Computed properties of YAu3Ge (P4mm)

This crystal was built from YPt3Ge (P4mm; itself a constructed crystal) by replacing Pt by Au.

How was it computed?
We optimised the atoms and lattice with plane-wave r2SCAN in our DFT code, keeping the symmetry. For comparison we relaxed it with the hybrid HSE06 (our DFT code).

Computing times, on virtual CPUs of a shared AMD EPYC server
Method | k-points | One run
r2SCAN (our DFT code) | 9×9×6 | 53 s on 1 CPU
r2SCAN+SOC (our DFT code) | 9×9×6 | 83 s on 1 CPU
HSE06 (our DFT code) | 7×7×5 | 54 s on 4 CPUs
One run is the wall time to compute the 5-atom cell from scratch, at fixed geometry with those k-points, plus any analysis of its bands, orbitals and charges, which differs between methods.

A machine-learned potential finds that this structure, once disturbed, distorts and gains at least 9 meV per atom. The plasma energy is the unscreened one, from the bands' slopes on the Fermi surface, which was sampled on a fine grid of its own, and not on the k-mesh. It is not the plasmon's energy, which is shifted by transitions between bands. Among metals that have been measured, Drude fits to optical data mostly come within 10% of such values for simple and noble metals. They are up to about 40% lower for transition metals and their compounds, and lower still for strongly correlated ones. The mean over directions is a root mean square. Spin-orbit coupling can matter with Au: in tests on metals with 5d elements, it lowered the plasma energy by 5% typically and 17% at most. The product ρλ of resistivity and mean free path follows from the Fermi surface alone, which was sampled on a fine grid of its own, and not on the k-mesh. It assumes one mean free path λ for all electrons, and gives neither ρ nor λ by itself. The smaller it is, the less resistivity a thin film's or wire's surfaces add. As a guide to real films it is rough: among metals that have been measured, fits to resistivity against thickness match it for some, and are larger for most, at times tenfold. The mean over directions is a harmonic one. Spin-orbit coupling can matter with Au: in tests on W and Pt, it raised ρλ by 10 to 25%. HSE06 tends to make a metal's bands too wide and its moments too large, so a GGA is often nearer to measurement.

What does the calculation predict?
Property | r2SCAN | HSE06
Formation energy (eV/atom) | −0.510 | −0.490
Volume per atom (Å³) | 20.23 | 20.37
Drude plasma energy (mean over directions), in eV | 5.14 | n/a
Resistivity times mean free path, ρλ (mean over directions), in 10⁻¹⁶ Ω m² | 13.7 | n/a

It has no band gap in r2SCAN. It has none in HSE06 either. GAM in the program VASP disagrees on the formation energy, giving −0.182 eV/atom.

What is known of its stability?
At 0 K, PBEsol in our DFT code finds no imaginary vibration at the zone centre, though the machine-learned potential PET-MAD-S 1.6 finds a vibration that is very soft or unstable.

Where are the atoms?
data_YAu3Ge
_symmetry_space_group_name_H-M 'P4mm'
_symmetry_Int_Tables_number 99
_cell_length_a 4.208
_cell_length_b 4.208
_cell_length_c 5.712
_cell_angle_alpha 90
_cell_angle_beta 90
_cell_angle_gamma 90
loop_
_atom_site_label
_atom_site_fract_x
_atom_site_fract_y
_atom_site_fract_z
Ge1 0.5 0.5 0.6934
Y1 0 0 0.9157
Au1 0.5 0.5 0.1152
Au2 0 0.5 0.4385